Relaxed structures: P42/mnm TaO2(110) on Fm-3m PbF2(111)

3 cells of TaO2(110) on 4 of PbF2(111), with [1-10] along [1-21]; the film is strained by +3.2% and −2.6% in the plane and +0.6% along its normal. The learned potential PET-MAD placed the film on the substrate, for up to three pairs of terminations. DFT then relaxed up to 6 Å on each side of the interface, with the rest of the substrate held and the rest of the film rigid, and the same atoms of each slab alone.

The interface (48 F, 48 O, 24 Pb and 24 Ta atoms), relaxed in r2SCAN+rVV10:
144
Lattice="0 7.2183 0 -8.335 0 0 0 0 48" pbc="T T F"
F -4.169 0.006 7.433
F -0.001 0.006 7.433
F -6.252 3.616 7.433
F -2.085 3.616 7.433
Pb -6.258 1.208 8.096
Pb -2.09 1.208 8.096
Pb -4.174 4.817 8.096
Pb -0.007 4.817 8.096
F -4.168 2.412 9.022
F -0.001 2.412 9.022
F -6.252 6.021 9.022
F -2.085 6.021 9.022
F -6.25 1.206 10.557
F -2.082 1.206 10.557
F -8.334 4.815 10.557
F -4.166 4.815 10.557
Pb -4.171 2.409 11.483
Pb -0.003 2.409 11.483
Pb -6.255 6.019 11.483
Pb -2.087 6.019 11.483
F -4.168 0 12.353
F 0 0 12.353
F -6.251 3.609 12.353
F -2.084 3.609 12.353
F -4.168 2.406 14.054
F 0 2.406 14.054
F -6.251 6.015 14.054
F -2.084 6.015 14.054
Pb -4.168 0 14.905
Pb 0 0 14.905
Pb -6.251 3.609 14.905
Pb -2.084 3.609 14.905
F -6.251 1.203 15.756
F -2.084 1.203 15.756
F -4.168 4.812 15.756
F 0 4.812 15.756
F -4.168 0 17.457
F 0 0 17.457
F -6.251 3.609 17.457
F -2.084 3.609 17.457
Pb -6.251 1.203 18.308
Pb -2.084 1.203 18.308
Pb -4.168 4.812 18.308
Pb 0 4.812 18.308
F -4.168 2.406 19.158
F 0 2.406 19.158
F -6.251 6.015 19.158
F -2.084 6.015 19.158
F -6.251 1.203 20.86
F -2.084 1.203 20.86
F -4.168 4.812 20.86
F 0 4.812 20.86
Pb -4.196 2.424 21.684
Pb -6.266 6.015 21.701
Pb -2.054 6.044 21.709
Pb -0.026 2.424 21.759
F -6.255 3.648 22.535
F -8.308 0.01 22.625
F -2.141 3.599 22.619
F -4.128 7.144 22.558
F -4.483 2.22 24.095
F -1.973 1.231 24.228
F -2.038 5.851 24.241
F -6.2 6.078 24.198
F -8.275 3.509 24.439
Pb -4.008 0.067 24.94
Pb -2.165 3.48 25.069
Pb -6.121 3.857 25.164
Pb -0.148 7.033 25.22
F -6.624 1.736 26.48
F -1.035 1.798 26.57
F -3.803 1.918 26.582
O -6.649 5.404 26.94
O -1.07 5.531 26.917
O -3.861 5.419 27.118
Ta -5.343 5.458 28.433
Ta -2.374 5.45 28.417
O -8.02 0.289 28.454
O -5.233 0.286 28.466
O -2.459 0.295 28.504
Ta -6.61 1.818 28.516
O -8.015 3.349 28.451
O -5.266 3.377 28.458
O -2.427 3.385 28.481
Ta -8.03 5.413 28.476
Ta -3.852 1.845 28.597
Ta -1.088 1.826 28.596
O -3.855 5.434 29.884
O -6.631 5.437 30.005
O -1.086 5.455 30.001
O -6.641 1.825 30.47
O -1.075 1.833 30.533
O -3.836 1.855 30.543
Ta -3.848 5.446 31.935
Ta -7.984 1.835 32.029
Ta -5.282 1.837 32.033
O -8.019 3.944 32.016
O -5.241 3.883 31.99
O -2.458 3.877 32.001
Ta -6.568 5.444 32.004
Ta -1.137 5.449 31.999
O -8.018 6.95 32.02
O -5.24 7.007 31.984
O -2.461 7.02 31.996
Ta -2.458 1.84 32.069
O -6.63 1.837 33.542
O -3.852 1.837 33.542
O -1.073 1.837 33.542
O -6.63 5.448 34.017
O -3.851 5.448 34.017
O -1.073 5.448 34.017
Ta -8.018 5.447 35.492
Ta -5.239 5.447 35.492
Ta -2.461 5.447 35.492
O -8.019 0.268 35.614
O -5.24 0.268 35.614
O -2.462 0.268 35.614
Ta -6.63 1.838 35.562
Ta -3.852 1.838 35.562
Ta -1.074 1.838 35.562
O -8.022 3.41 35.612
O -5.244 3.41 35.612
O -2.465 3.41 35.612
O -6.63 5.447 37.071
O -3.852 5.447 37.071
O -1.073 5.447 37.071
O -6.628 1.833 37.714
O -3.849 1.833 37.714
O -1.071 1.833 37.714
Ta -6.621 5.443 38.909
Ta -3.843 5.443 38.909
Ta -1.065 5.443 38.909
Ta -8.014 1.83 39.211
Ta -5.236 1.83 39.211
Ta -2.457 1.83 39.211
O -8.015 3.968 39.315
O -5.237 3.968 39.315
O -2.459 3.968 39.315
O -8.016 6.917 39.325
O -5.238 6.917 39.325
O -2.459 6.917 39.325
O -6.626 1.846 40.503
O -3.848 1.846 40.503
O -1.069 1.846 40.503

The strained slab of P42/mnm TaO2(110) alone (48 O and 24 Ta atoms), relaxed in r2SCAN+rVV10:
72
Lattice="0 7.2183 0 -8.335 0 0 0 0 26.88" pbc="T T F"
O -6.623 5.45 6.786
O -3.843 5.444 6.785
O -1.065 5.453 6.786
O -8.011 0.315 8.062
O -5.232 0.315 8.059
O -2.456 0.315 8.061
O -8.011 3.367 8.06
O -5.234 3.366 8.057
O -2.453 3.367 8.058
Ta -8.011 5.447 8.074
Ta -5.233 5.453 8.072
Ta -2.454 5.451 8.073
Ta -6.622 1.841 8.305
Ta -3.844 1.842 8.306
Ta -1.065 1.841 8.305
O -3.844 5.448 9.56
O -6.621 5.45 9.56
O -1.066 5.451 9.561
O -6.622 1.839 10.192
O -3.843 1.841 10.193
O -1.065 1.838 10.192
O -8.011 3.899 11.65
O -8.011 7.001 11.649
O -5.232 7.003 11.648
O -2.454 7.001 11.649
Ta -8.011 1.84 11.729
Ta -5.233 1.841 11.73
Ta -2.454 1.841 11.729
O -5.233 3.897 11.65
O -2.454 3.898 11.65
Ta -6.619 5.45 11.661
Ta -1.065 5.449 11.662
Ta -3.845 5.45 11.661
O -6.622 1.841 13.215
O -3.844 1.841 13.215
O -1.065 1.841 13.215
O -6.622 5.451 13.69
O -3.843 5.451 13.69
O -1.065 5.451 13.69
Ta -6.622 1.842 15.235
Ta -3.844 1.842 15.235
Ta -1.066 1.842 15.235
Ta -8.01 5.45 15.165
Ta -5.231 5.45 15.165
Ta -2.453 5.45 15.165
O -8.011 0.271 15.287
O -5.232 0.271 15.287
O -2.454 0.271 15.287
O -8.014 3.413 15.285
O -5.236 3.413 15.285
O -2.457 3.413 15.285
O -6.622 5.451 16.744
O -3.844 5.451 16.744
O -1.065 5.451 16.744
O -6.62 1.837 17.387
O -3.841 1.837 17.387
O -1.063 1.837 17.387
Ta -6.613 5.446 18.582
Ta -3.835 5.446 18.582
Ta -1.056 5.446 18.582
Ta -8.006 1.834 18.884
Ta -5.228 1.834 18.884
Ta -2.449 1.834 18.884
O -8.007 3.972 18.988
O -5.229 3.972 18.988
O -2.451 3.972 18.988
O -8.008 6.92 18.998
O -5.23 6.92 18.998
O -2.451 6.92 18.998
O -6.618 1.85 20.176
O -3.84 1.85 20.176
O -1.061 1.85 20.176
